Relaxed structures from a DFT study of an adlayer of atomic F on Si-terminated CoSi2(111)

They can include metastable forms and reference structures, such as a clean host or a free molecule. Learned potentials proposed many of the starting structures, and made any amorphous part.

A slab (Co36FSi72), relaxed in rev-vdW-DF2 with the first 54 atoms held:
109
Lattice="11.3475 0 0 -5.6737 9.8272 0 0 0 27.5" pbc="T T F"
Si 0 2.184 6
Si 3.783 2.184 6
Si 7.565 2.184 6
Si -1.891 5.46 6
Si 1.891 5.46 6
Si 5.674 5.46 6
Si -3.782 8.735 6
Si 0 8.735 6
Si 3.783 8.735 6
Co 1.891 1.092 6.772
Co 5.674 1.092 6.772
Co 9.456 1.092 6.772
Co 0 4.368 6.772
Co 3.783 4.368 6.772
Co 7.565 4.368 6.772
Co -1.891 7.643 6.772
Co 1.891 7.643 6.772
Co 5.674 7.643 6.772
Si 0 0 7.544
Si 3.783 0 7.544
Si 7.565 0 7.544
Si -1.891 3.276 7.544
Si 1.891 3.276 7.544
Si 5.674 3.276 7.544
Si -3.783 6.552 7.544
Si 0 6.552 7.544
Si 3.783 6.552 7.544
Si 1.891 1.092 9.088
Si 5.674 1.092 9.088
Si 9.456 1.092 9.088
Si 0 4.368 9.088
Si 3.783 4.368 9.088
Si 7.565 4.368 9.088
Si -1.891 7.643 9.088
Si 1.891 7.643 9.088
Si 5.674 7.643 9.088
Co 0 0 9.861
Co 3.783 0 9.861
Co 7.565 0 9.861
Co -1.891 3.276 9.861
Co 1.891 3.276 9.861
Co 5.674 3.276 9.861
Co -3.783 6.552 9.861
Co 0 6.552 9.861
Co 3.783 6.552 9.861
Si 0 2.184 10.633
Si 3.783 2.184 10.633
Si 7.565 2.184 10.633
Si -1.891 5.46 10.633
Si 1.891 5.46 10.633
Si 5.674 5.46 10.633
Si -3.782 8.735 10.633
Si 0 8.735 10.633
Si 3.783 8.735 10.633
Si -1.858 3.256 12.189
Si 1.925 3.258 12.192
Si 5.708 3.257 12.193
Si -3.749 6.531 12.193
Si 0.033 6.532 12.193
Si 3.816 6.532 12.196
Si -5.641 9.808 12.192
Si -1.859 9.808 12.182
Si 1.925 9.809 12.193
Co 0.027 2.168 12.933
Co 3.814 2.17 12.944
Co 7.599 2.169 12.934
Co -1.861 5.437 12.934
Co 1.921 5.442 12.944
Co 5.704 5.442 12.944
Co -3.755 8.715 12.944
Co 0.032 8.717 12.945
Co 3.812 8.718 12.945
Si 1.919 1.076 13.682
Si 5.696 1.077 13.684
Si 9.482 1.079 13.709
Si 0.024 4.352 13.709
Si 3.807 4.354 13.711
Si 7.59 4.353 13.71
Si -1.867 7.631 13.685
Si 1.916 7.629 13.711
Si 5.698 7.629 13.711
Si 0.015 2.175 15.247
Si 7.601 2.175 15.246
Si -1.866 5.433 15.246
Si 3.808 2.165 15.277
Si 1.915 5.444 15.263
Si 5.702 5.444 15.263
Si -3.753 8.722 15.277
Si 0.023 8.722 15.279
Si 3.808 8.723 15.263
Co 1.909 1.082 15.96
Co 5.705 1.083 15.963
Co 9.48 1.081 16.013
Co 0.022 4.353 16.013
Co 3.806 4.359 16.014
Co 7.59 4.353 16.016
Co -1.868 7.621 15.963
Co 1.918 7.628 16.014
Co 5.694 7.627 16.014
Si -1.873 3.265 16.697
Si 1.906 3.258 16.673
Si 5.695 3.258 16.674
Si -3.756 6.542 16.675
Si 0.009 6.54 16.676
Si 3.8 6.541 16.692
Si -5.65 9.823 16.673
Si 1.906 9.825 16.675
Si -1.874 9.817 16.768
F -1.867 9.813 18.395

A slab (Co36F4Si72), relaxed in rev-vdW-DF2 with the first 54 atoms held:
112
Lattice="11.3475 0 0 -5.6737 9.8272 0 0 0 27.5" pbc="T T F"
Si 0 2.184 6
Si 3.783 2.184 6
Si 7.565 2.184 6
Si -1.891 5.46 6
Si 1.891 5.46 6
Si 5.674 5.46 6
Si -3.782 8.735 6
Si 0 8.735 6
Si 3.783 8.735 6
Co 1.891 1.092 6.772
Co 5.674 1.092 6.772
Co 9.456 1.092 6.772
Co 0 4.368 6.772
Co 3.783 4.368 6.772
Co 7.565 4.368 6.772
Co -1.891 7.643 6.772
Co 1.891 7.643 6.772
Co 5.674 7.643 6.772
Si 0 0 7.544
Si 3.783 0 7.544
Si 7.565 0 7.544
Si -1.891 3.276 7.544
Si 1.891 3.276 7.544
Si 5.674 3.276 7.544
Si -3.783 6.552 7.544
Si 0 6.552 7.544
Si 3.783 6.552 7.544
Si 1.891 1.092 9.088
Si 5.674 1.092 9.088
Si 9.456 1.092 9.088
Si 0 4.368 9.088
Si 3.783 4.368 9.088
Si 7.565 4.368 9.088
Si -1.891 7.643 9.088
Si 1.891 7.643 9.088
Si 5.674 7.643 9.088
Co 0 0 9.861
Co 3.783 0 9.861
Co 7.565 0 9.861
Co -1.891 3.276 9.861
Co 1.891 3.276 9.861
Co 5.674 3.276 9.861
Co -3.783 6.552 9.861
Co 0 6.552 9.861
Co 3.783 6.552 9.861
Si 0 2.184 10.633
Si 3.783 2.184 10.633
Si 7.565 2.184 10.633
Si -1.891 5.46 10.633
Si 1.891 5.46 10.633
Si 5.674 5.46 10.633
Si -3.782 8.735 10.633
Si 0 8.735 10.633
Si 3.783 8.735 10.633
Si -1.866 3.268 12.172
Si 1.917 3.263 12.184
Si 5.701 3.263 12.183
Si -3.759 6.539 12.191
Si 0.025 6.539 12.191
Si 3.807 6.538 12.188
Si -5.647 9.808 12.175
Si -1.869 9.81 12.176
Si 1.911 9.807 12.175
Co 0.024 2.175 12.947
Co 3.806 2.178 12.941
Co 7.588 2.174 12.947
Co 1.916 5.445 12.938
Co 5.693 5.444 12.939
Co -1.869 5.448 12.952
Co -3.762 8.72 12.976
Co 0.019 8.72 12.975
Co 3.802 8.717 12.965
Si 1.911 1.084 13.636
Si 5.689 1.084 13.636
Si 9.474 1.084 13.595
Si 0.016 4.359 13.67
Si 3.799 4.36 13.692
Si 7.582 4.358 13.67
Si -1.876 7.635 13.675
Si 1.907 7.632 13.677
Si 5.689 7.632 13.677
Si 1.913 5.445 15.242
Si 5.675 5.445 15.243
Si 0.01 2.192 15.286
Si 3.794 2.195 15.259
Si 7.577 2.193 15.285
Si -1.88 5.438 15.277
Si -3.774 8.731 15.327
Si 0.011 8.73 15.324
Si 3.793 8.709 15.309
Co 9.465 1.084 15.827
Co 1.904 1.101 15.894
Co 5.679 1.099 15.895
Co 0.015 4.369 15.957
Co 3.791 4.369 16.009
Co 7.568 4.368 15.957
Co -1.885 7.628 15.958
Co 1.898 7.621 15.964
Co 5.68 7.621 15.963
Si 1.894 3.275 16.627
Si 5.68 3.274 16.627
Si 0.009 6.534 16.632
Si 7.56 6.534 16.632
Si -0.003 0.009 16.668
Si 3.785 0.016 16.688
Si 7.574 0.009 16.669
Si 9.46 3.265 16.697
Si 3.785 6.542 16.658
F 3.791 0.021 18.309
F -0.029 0.063 18.286
F 7.613 0.064 18.287
F 9.464 3.159 18.313

A slab (Co36F4Si72), relaxed in rev-vdW-DF2 with the first 54 atoms held:
112
Lattice="11.3475 0 0 -5.6737 9.8272 0 0 0 27.5" pbc="T T F"
Si 0 2.184 6
Si 3.783 2.184 6
Si 7.565 2.184 6
Si -1.891 5.46 6
Si 1.891 5.46 6
Si 5.674 5.46 6
Si -3.782 8.735 6
Si 0 8.735 6
Si 3.783 8.735 6
Co 1.891 1.092 6.772
Co 5.674 1.092 6.772
Co 9.456 1.092 6.772
Co 0 4.368 6.772
Co 3.783 4.368 6.772
Co 7.565 4.368 6.772
Co -1.891 7.643 6.772
Co 1.891 7.643 6.772
Co 5.674 7.643 6.772
Si 0 0 7.544
Si 3.783 0 7.544
Si 7.565 0 7.544
Si -1.891 3.276 7.544
Si 1.891 3.276 7.544
Si 5.674 3.276 7.544
Si -3.783 6.552 7.544
Si 0 6.552 7.544
Si 3.783 6.552 7.544
Si 1.891 1.092 9.088
Si 5.674 1.092 9.088
Si 9.456 1.092 9.088
Si 0 4.368 9.088
Si 3.783 4.368 9.088
Si 7.565 4.368 9.088
Si -1.891 7.643 9.088
Si 1.891 7.643 9.088
Si 5.674 7.643 9.088
Co 0 0 9.861
Co 3.783 0 9.861
Co 7.565 0 9.861
Co -1.891 3.276 9.861
Co 1.891 3.276 9.861
Co 5.674 3.276 9.861
Co -3.783 6.552 9.861
Co 0 6.552 9.861
Co 3.783 6.552 9.861
Si 0 2.184 10.633
Si 3.783 2.184 10.633
Si 7.565 2.184 10.633
Si -1.891 5.46 10.633
Si 1.891 5.46 10.633
Si 5.674 5.46 10.633
Si -3.782 8.735 10.633
Si 0 8.735 10.633
Si 3.783 8.735 10.633
Si -1.864 3.263 12.188
Si 1.914 3.265 12.175
Si 5.699 3.26 12.185
Si -3.757 6.538 12.175
Si 0.024 6.537 12.189
Si 3.806 6.538 12.188
Si -5.65 9.814 12.177
Si -1.867 9.81 12.189
Si 1.913 9.811 12.175
Co 3.806 2.173 12.939
Co 7.586 2.171 12.94
Co 5.696 5.443 12.94
Co 0.024 2.174 12.965
Co -1.869 5.447 12.952
Co 1.913 5.449 12.952
Co -3.76 8.721 12.965
Co 0.02 8.721 12.954
Co 3.801 8.721 12.963
Si 1.909 1.086 13.641
Si 9.47 1.08 13.641
Si 5.692 7.631 13.64
Si 5.694 1.082 13.665
Si 0.019 4.36 13.673
Si 3.796 4.356 13.666
Si 7.581 4.361 13.666
Si -1.877 7.63 13.673
Si 1.905 7.636 13.672
Si 0.027 2.186 15.31
Si 3.797 2.191 15.258
Si 7.562 2.175 15.259
Si 1.902 5.44 15.277
Si 5.692 5.444 15.258
Si -1.894 5.46 15.278
Si -3.777 8.711 15.311
Si 0.02 8.738 15.279
Si 3.778 8.742 15.309
Co 1.912 1.086 15.9
Co 9.459 1.101 15.9
Co 5.67 7.628 15.899
Co 5.682 1.093 15.951
Co 0.005 4.371 15.958
Co 3.791 4.36 15.953
Co 7.567 4.363 15.952
Co -1.88 7.638 15.958
Co 1.893 7.635 15.957
Si 3.792 0.007 16.607
Si 5.676 3.275 16.632
Si 9.448 3.276 16.607
Si 3.788 6.539 16.607
Si 0.002 6.551 16.629
Si 7.566 0.009 16.719
Si 1.901 3.27 16.721
Si 7.556 6.546 16.72
Si -5.672 9.826 16.67
F 7.625 0.007 18.339
F 1.878 3.22 18.341
F 7.534 6.586 18.341
F -5.667 9.824 18.289

A slab (Co36F4Si72), relaxed in rev-vdW-DF2 with the first 54 atoms held:
112
Lattice="11.3475 0 0 -5.6737 9.8272 0 0 0 27.5" pbc="T T F"
Si 0 2.184 6
Si 3.783 2.184 6
Si 7.565 2.184 6
Si -1.891 5.46 6
Si 1.891 5.46 6
Si 5.674 5.46 6
Si -3.782 8.735 6
Si 0 8.735 6
Si 3.783 8.735 6
Co 1.891 1.092 6.772
Co 5.674 1.092 6.772
Co 9.456 1.092 6.772
Co 0 4.368 6.772
Co 3.783 4.368 6.772
Co 7.565 4.368 6.772
Co -1.891 7.643 6.772
Co 1.891 7.643 6.772
Co 5.674 7.643 6.772
Si 0 0 7.544
Si 3.783 0 7.544
Si 7.565 0 7.544
Si -1.891 3.276 7.544
Si 1.891 3.276 7.544
Si 5.674 3.276 7.544
Si -3.783 6.552 7.544
Si 0 6.552 7.544
Si 3.783 6.552 7.544
Si 1.891 1.092 9.088
Si 5.674 1.092 9.088
Si 9.456 1.092 9.088
Si 0 4.368 9.088
Si 3.783 4.368 9.088
Si 7.565 4.368 9.088
Si -1.891 7.643 9.088
Si 1.891 7.643 9.088
Si 5.674 7.643 9.088
Co 0 0 9.861
Co 3.783 0 9.861
Co 7.565 0 9.861
Co -1.891 3.276 9.861
Co 1.891 3.276 9.861
Co 5.674 3.276 9.861
Co -3.783 6.552 9.861
Co 0 6.552 9.861
Co 3.783 6.552 9.861
Si 0 2.184 10.633
Si 3.783 2.184 10.633
Si 7.565 2.184 10.633
Si -1.891 5.46 10.633
Si 1.891 5.46 10.633
Si 5.674 5.46 10.633
Si -3.782 8.735 10.633
Si 0 8.735 10.633
Si 3.783 8.735 10.633
Si -1.866 3.265 12.176
Si 1.916 3.259 12.186
Si 5.699 3.261 12.189
Si -3.757 6.54 12.176
Si 0.022 6.534 12.189
Si 3.808 6.535 12.175
Si -5.648 9.815 12.187
Si -1.867 9.814 12.186
Si 1.915 9.816 12.175
Co 3.803 2.17 12.938
Co 1.914 5.442 12.941
Co 0.02 8.724 12.939
Co 3.804 8.722 12.949
Co 0.027 2.171 12.953
Co 7.587 2.17 12.964
Co 5.695 5.446 12.963
Co -1.868 5.45 12.975
Co -3.758 8.73 12.955
Si 9.473 1.084 13.639
Si 7.583 4.359 13.643
Si 1.909 7.634 13.636
Si 5.692 7.632 13.639
Si 1.909 1.085 13.697
Si 5.689 1.081 13.672
Si 0.015 4.355 13.671
Si 3.798 4.358 13.672
Si -1.878 7.636 13.669
Si 3.783 2.171 15.242
Si 0.024 2.184 15.277
Si 7.574 2.157 15.308
Si 1.91 5.445 15.259
Si -1.886 5.452 15.325
Si 5.664 5.465 15.308
Si -3.761 8.74 15.279
Si 0.008 8.741 15.258
Si 3.772 8.718 15.289
Co 9.474 1.083 15.898
Co 7.558 4.356 15.9
Co 1.885 7.631 15.895
Co 5.682 7.652 15.898
Co 1.907 1.095 16.012
Co 5.668 1.083 15.96
Co 0.012 4.362 15.956
Co 3.779 4.354 15.96
Co -1.883 7.647 15.954
Si 5.659 3.263 16.607
Si 0.015 6.557 16.61
Si 5.672 9.824 16.604
Si 3.791 -0.001 16.656
Si 1.896 3.282 16.657
Si 9.455 3.265 16.69
Si 3.772 6.554 16.701
Si 7.557 6.555 16.688
Si 1.892 9.814 16.702
F 9.4 3.261 18.31
F 7.535 6.503 18.307
F 3.808 6.6 18.32
F 1.952 9.813 18.32

A slab (Co36F6Si72), relaxed in rev-vdW-DF2 with the first 54 atoms held:
114
Lattice="11.3475 0 0 -5.6737 9.8272 0 0 0 27.5" pbc="T T F"
Si 0 2.184 6
Si 3.783 2.184 6
Si 7.565 2.184 6
Si -1.891 5.46 6
Si 1.891 5.46 6
Si 5.674 5.46 6
Si -3.782 8.735 6
Si 0 8.735 6
Si 3.783 8.735 6
Co 1.891 1.092 6.772
Co 5.674 1.092 6.772
Co 9.456 1.092 6.772
Co 0 4.368 6.772
Co 3.783 4.368 6.772
Co 7.565 4.368 6.772
Co -1.891 7.643 6.772
Co 1.891 7.643 6.772
Co 5.674 7.643 6.772
Si 0 0 7.544
Si 3.783 0 7.544
Si 7.565 0 7.544
Si -1.891 3.276 7.544
Si 1.891 3.276 7.544
Si 5.674 3.276 7.544
Si -3.783 6.552 7.544
Si 0 6.552 7.544
Si 3.783 6.552 7.544
Si 1.891 1.092 9.088
Si 5.674 1.092 9.088
Si 9.456 1.092 9.088
Si 0 4.368 9.088
Si 3.783 4.368 9.088
Si 7.565 4.368 9.088
Si -1.891 7.643 9.088
Si 1.891 7.643 9.088
Si 5.674 7.643 9.088
Co 0 0 9.861
Co 3.783 0 9.861
Co 7.565 0 9.861
Co -1.891 3.276 9.861
Co 1.891 3.276 9.861
Co 5.674 3.276 9.861
Co -3.783 6.552 9.861
Co 0 6.552 9.861
Co 3.783 6.552 9.861
Si 0 2.184 10.633
Si 3.783 2.184 10.633
Si 7.565 2.184 10.633
Si -1.891 5.46 10.633
Si 1.891 5.46 10.633
Si 5.674 5.46 10.633
Si -3.782 8.735 10.633
Si 0 8.735 10.633
Si 3.783 8.735 10.633
Si -1.865 3.269 12.172
Si 1.914 3.262 12.183
Si 5.7 3.266 12.172
Si -3.756 6.545 12.172
Si 0.023 6.538 12.183
Si 3.809 6.542 12.172
Si -5.647 9.82 12.172
Si -1.869 9.814 12.183
Si 1.918 9.817 12.172
Co 3.803 2.172 12.939
Co 1.912 5.448 12.939
Co 0.02 8.723 12.939
Co 0.027 2.18 12.97
Co 7.588 2.175 12.979
Co -1.864 5.456 12.97
Co 5.697 5.451 12.979
Co -3.756 8.732 12.97
Co 3.805 8.726 12.979
Si 5.689 1.084 13.635
Si 9.477 1.088 13.612
Si 3.797 4.36 13.635
Si 7.586 4.364 13.612
Si 1.906 7.635 13.635
Si 5.694 7.639 13.612
Si 1.906 1.086 13.665
Si 0.015 4.362 13.664
Si -1.876 7.638 13.664
Si 0.012 2.184 15.312
Si 3.786 2.178 15.251
Si 7.548 2.168 15.344
Si 5.657 5.444 15.344
Si -1.879 5.46 15.312
Si 1.895 5.453 15.251
Si -3.77 8.736 15.312
Si 0.004 8.729 15.251
Si 3.766 8.72 15.344
Co 9.457 1.09 15.848
Co 7.566 4.366 15.848
Co 5.675 7.641 15.848
Co 5.656 1.076 15.901
Co 3.764 4.352 15.901
Co 1.873 7.628 15.901
Co 1.899 1.094 15.955
Co 0.007 4.369 15.955
Co -1.884 7.645 15.955
Si 3.788 0.005 16.612
Si 1.897 3.281 16.612
Si 0.006 6.557 16.612
Si 5.656 3.267 16.673
Si 9.441 3.272 16.662
Si 3.764 6.543 16.673
Si 7.55 6.548 16.662
Si 1.873 9.818 16.674
Si 5.659 9.824 16.662
F 7.603 0.016 18.287
F 9.398 3.238 18.276
F 5.712 3.291 18.287
F 7.506 6.513 18.276
F 3.82 6.567 18.287
F 5.615 9.79 18.277

A slab (Co36F6Si72), relaxed in rev-vdW-DF2 with the first 54 atoms held:
114
Lattice="11.3475 0 0 -5.6737 9.8272 0 0 0 27.5" pbc="T T F"
Si 0 2.184 6
Si 3.783 2.184 6
Si 7.565 2.184 6
Si -1.891 5.46 6
Si 1.891 5.46 6
Si 5.674 5.46 6
Si -3.782 8.735 6
Si 0 8.735 6
Si 3.783 8.735 6
Co 1.891 1.092 6.772
Co 5.674 1.092 6.772
Co 9.456 1.092 6.772
Co 0 4.368 6.772
Co 3.783 4.368 6.772
Co 7.565 4.368 6.772
Co -1.891 7.643 6.772
Co 1.891 7.643 6.772
Co 5.674 7.643 6.772
Si 0 0 7.544
Si 3.783 0 7.544
Si 7.565 0 7.544
Si -1.891 3.276 7.544
Si 1.891 3.276 7.544
Si 5.674 3.276 7.544
Si -3.783 6.552 7.544
Si 0 6.552 7.544
Si 3.783 6.552 7.544
Si 1.891 1.092 9.088
Si 5.674 1.092 9.088
Si 9.456 1.092 9.088
Si 0 4.368 9.088
Si 3.783 4.368 9.088
Si 7.565 4.368 9.088
Si -1.891 7.643 9.088
Si 1.891 7.643 9.088
Si 5.674 7.643 9.088
Co 0 0 9.861
Co 3.783 0 9.861
Co 7.565 0 9.861
Co -1.891 3.276 9.861
Co 1.891 3.276 9.861
Co 5.674 3.276 9.861
Co -3.783 6.552 9.861
Co 0 6.552 9.861
Co 3.783 6.552 9.861
Si 0 2.184 10.633
Si 3.783 2.184 10.633
Si 7.565 2.184 10.633
Si -1.891 5.46 10.633
Si 1.891 5.46 10.633
Si 5.674 5.46 10.633
Si -3.782 8.735 10.633
Si 0 8.735 10.633
Si 3.783 8.735 10.633
Si -1.872 3.264 12.172
Si 1.913 3.261 12.183
Si 5.7 3.265 12.172
Si -3.76 6.542 12.188
Si 0.021 6.538 12.184
Si 3.806 6.545 12.173
Si -5.654 9.811 12.174
Si -1.874 9.808 12.171
Si 1.916 9.813 12.174
Co 3.802 2.171 12.948
Co 1.91 5.446 12.939
Co 0.023 2.177 12.959
Co 7.585 2.175 12.983
Co 5.694 5.449 12.961
Co -1.869 5.451 12.952
Co -3.762 8.723 12.975
Co 0.016 8.718 12.96
Co 3.802 8.722 12.996
Si 1.906 1.082 13.636
Si 5.685 1.079 13.601
Si 9.476 1.087 13.613
Si 3.797 4.361 13.629
Si 7.581 4.362 13.644
Si 1.904 7.631 13.641
Si 5.689 7.634 13.647
Si 0.012 4.36 13.659
Si -1.878 7.636 13.669
Si 0.002 2.195 15.296
Si 3.789 2.183 15.28
Si 7.57 2.2 15.348
Si 5.665 5.447 15.3
Si -1.875 5.452 15.269
Si 1.894 5.454 15.251
Si -3.766 8.743 15.317
Si -0.005 8.725 15.297
Si 3.784 8.714 15.364
Co 5.671 1.088 15.838
Co 1.894 1.102 15.9
Co 9.462 1.093 15.85
Co 3.773 4.366 15.894
Co 7.573 4.384 15.909
Co 1.88 7.623 15.907
Co 5.686 7.634 15.911
Co 0.003 4.373 15.951
Co -1.887 7.636 15.961
Si 7.552 0.001 16.643
Si 1.894 3.284 16.585
Si 0.001 6.545 16.611
Si 7.565 6.547 16.594
Si -0.001 0.01 16.662
Si 3.787 0.015 16.676
Si -1.892 3.28 16.686
Si 5.661 3.277 16.663
Si 3.772 6.537 16.686
F 7.564 0.031 18.257
F 11.321 0.018 18.278
F 3.811 0.06 18.292
F 5.674 3.231 18.277
F 9.429 3.201 18.301
F 3.798 6.564 18.303

A slab (Co36F6Si72), relaxed in rev-vdW-DF2 with the first 54 atoms held:
114
Lattice="11.3475 0 0 -5.6737 9.8272 0 0 0 27.5" pbc="T T F"
Si 0 2.184 6
Si 3.783 2.184 6
Si 7.565 2.184 6
Si -1.891 5.46 6
Si 1.891 5.46 6
Si 5.674 5.46 6
Si -3.782 8.735 6
Si 0 8.735 6
Si 3.783 8.735 6
Co 1.891 1.092 6.772
Co 5.674 1.092 6.772
Co 9.456 1.092 6.772
Co 0 4.368 6.772
Co 3.783 4.368 6.772
Co 7.565 4.368 6.772
Co -1.891 7.643 6.772
Co 1.891 7.643 6.772
Co 5.674 7.643 6.772
Si 0 0 7.544
Si 3.783 0 7.544
Si 7.565 0 7.544
Si -1.891 3.276 7.544
Si 1.891 3.276 7.544
Si 5.674 3.276 7.544
Si -3.783 6.552 7.544
Si 0 6.552 7.544
Si 3.783 6.552 7.544
Si 1.891 1.092 9.088
Si 5.674 1.092 9.088
Si 9.456 1.092 9.088
Si 0 4.368 9.088
Si 3.783 4.368 9.088
Si 7.565 4.368 9.088
Si -1.891 7.643 9.088
Si 1.891 7.643 9.088
Si 5.674 7.643 9.088
Co 0 0 9.861
Co 3.783 0 9.861
Co 7.565 0 9.861
Co -1.891 3.276 9.861
Co 1.891 3.276 9.861
Co 5.674 3.276 9.861
Co -3.783 6.552 9.861
Co 0 6.552 9.861
Co 3.783 6.552 9.861
Si 0 2.184 10.633
Si 3.783 2.184 10.633
Si 7.565 2.184 10.633
Si -1.891 5.46 10.633
Si 1.891 5.46 10.633
Si 5.674 5.46 10.633
Si -3.782 8.735 10.633
Si 0 8.735 10.633
Si 3.783 8.735 10.633
Si -1.873 3.265 12.17
Si 1.909 3.265 12.17
Si 5.694 3.264 12.186
Si -3.764 6.541 12.17
Si 0.02 6.54 12.186
Si 3.8 6.541 12.17
Si -5.653 9.815 12.186
Si -1.873 9.817 12.17
Si 1.91 9.817 12.17
Co 0.017 2.174 12.961
Co 3.799 2.174 12.961
Co 7.582 2.174 12.965
Co 1.908 5.449 12.965
Co -1.875 5.45 12.961
Co 5.69 5.45 12.961
Co -3.765 8.725 12.965
Co 0.017 8.726 12.961
Co 3.799 8.726 12.962
Si 1.905 1.087 13.638
Si 5.685 1.082 13.638
Si 9.467 1.086 13.637
Si 0.011 4.358 13.638
Si 3.793 4.362 13.637
Si 7.579 4.363 13.638
Si -1.881 7.637 13.637
Si 1.905 7.639 13.638
Si 5.685 7.634 13.638
Si 0.003 2.2 15.299
Si 3.77 2.174 15.299
Si 7.581 2.175 15.302
Si -1.903 5.45 15.299
Si 1.907 5.451 15.302
Si 5.677 5.476 15.299
Si -3.767 8.726 15.302
Si 3.77 8.726 15.299
Si 0.003 8.751 15.299
Co 1.884 1.09 15.902
Co 5.672 1.099 15.903
Co 9.461 1.09 15.9
Co -0.001 4.375 15.903
Co 3.787 4.366 15.9
Co 7.558 4.366 15.903
Co -1.887 7.642 15.9
Co 1.884 7.642 15.903
Co 5.673 7.651 15.903
Si 11.342 0.003 16.567
Si 5.668 3.28 16.567
Si -0.006 6.555 16.567
Si 3.777 0.003 16.679
Si 7.561 0.004 16.678
Si 1.888 3.28 16.679
Si 9.451 3.279 16.679
Si 3.778 6.555 16.679
Si 7.561 6.555 16.679
F 3.786 0 18.295
F -1.883 3.275 18.295
F 1.905 3.274 18.295
F -3.771 6.549 18.296
F 3.791 6.551 18.295
F 1.903 9.825 18.295

A slab (Co36F9Si72), relaxed in rev-vdW-DF2 with the first 54 atoms held:
117
Lattice="11.3475 0 0 -5.6737 9.8272 0 0 0 27.5" pbc="T T F"
Si 0 2.184 6
Si 3.783 2.184 6
Si 7.565 2.184 6
Si -1.891 5.46 6
Si 1.891 5.46 6
Si 5.674 5.46 6
Si -3.782 8.735 6
Si 0 8.735 6
Si 3.783 8.735 6
Co 1.891 1.092 6.772
Co 5.674 1.092 6.772
Co 9.456 1.092 6.772
Co 0 4.368 6.772
Co 3.783 4.368 6.772
Co 7.565 4.368 6.772
Co -1.891 7.643 6.772
Co 1.891 7.643 6.772
Co 5.674 7.643 6.772
Si 0 0 7.544
Si 3.783 0 7.544
Si 7.565 0 7.544
Si -1.891 3.276 7.544
Si 1.891 3.276 7.544
Si 5.674 3.276 7.544
Si -3.783 6.552 7.544
Si 0 6.552 7.544
Si 3.783 6.552 7.544
Si 1.891 1.092 9.088
Si 5.674 1.092 9.088
Si 9.456 1.092 9.088
Si 0 4.368 9.088
Si 3.783 4.368 9.088
Si 7.565 4.368 9.088
Si -1.891 7.643 9.088
Si 1.891 7.643 9.088
Si 5.674 7.643 9.088
Co 0 0 9.861
Co 3.783 0 9.861
Co 7.565 0 9.861
Co -1.891 3.276 9.861
Co 1.891 3.276 9.861
Co 5.674 3.276 9.861
Co -3.783 6.552 9.861
Co 0 6.552 9.861
Co 3.783 6.552 9.861
Si 0 2.184 10.633
Si 3.783 2.184 10.633
Si 7.565 2.184 10.633
Si -1.891 5.46 10.633
Si 1.891 5.46 10.633
Si 5.674 5.46 10.633
Si -3.782 8.735 10.633
Si 0 8.735 10.633
Si 3.783 8.735 10.633
Si 1.89 3.251 12.14
Si 5.673 3.251 12.14
Si 9.455 3.251 12.14
Si -0.001 6.527 12.14
Si 3.781 6.527 12.14
Si 7.564 6.527 12.14
Si -1.892 9.802 12.14
Si 1.89 9.802 12.14
Si 5.673 9.803 12.14
Co -0.012 2.157 13.016
Co 3.771 2.156 13.016
Co 7.553 2.156 13.016
Co -1.903 5.432 13.016
Co 1.88 5.432 13.016
Co 5.662 5.432 13.016
Co -3.794 8.708 13.016
Co -0.012 8.708 13.016
Co 3.771 8.708 13.016
Si 1.889 1.073 13.544
Si 5.672 1.073 13.543
Si 9.454 1.073 13.544
Si -0.002 4.349 13.544
Si 3.781 4.349 13.544
Si 7.563 4.349 13.544
Si -1.893 7.625 13.544
Si 1.889 7.625 13.543
Si 5.672 7.625 13.544
Si 0.742 2.585 15.305
Si 4.525 2.585 15.305
Si 8.307 2.584 15.305
Si -1.149 5.86 15.305
Si 2.634 5.86 15.305
Si 6.416 5.86 15.305
Si -3.04 9.136 15.305
Si 0.742 9.136 15.304
Si 4.525 9.136 15.305
Co 2.649 1.501 15.609
Co 6.431 1.501 15.609
Co 10.214 1.501 15.609
Co 0.758 4.777 15.61
Co 4.54 4.777 15.609
Co 8.322 4.777 15.609
Co -1.134 8.053 15.609
Co 2.649 8.053 15.609
Co 6.431 8.053 15.609
Si 0.762 0.417 16.62
Si 4.544 0.417 16.62
Si 8.325 0.416 16.62
Si -1.13 3.692 16.621
Si 2.653 3.692 16.62
Si 6.436 3.692 16.62
Si -3.02 6.968 16.62
Si 0.762 6.968 16.62
Si 4.544 6.968 16.62
F 0.725 0.386 18.224
F 4.507 0.386 18.224
F 8.29 0.387 18.224
F -1.167 3.663 18.225
F 2.616 3.662 18.224
F 6.398 3.662 18.224
F -3.058 6.938 18.224
F 0.725 6.939 18.224
F 4.507 6.938 18.224
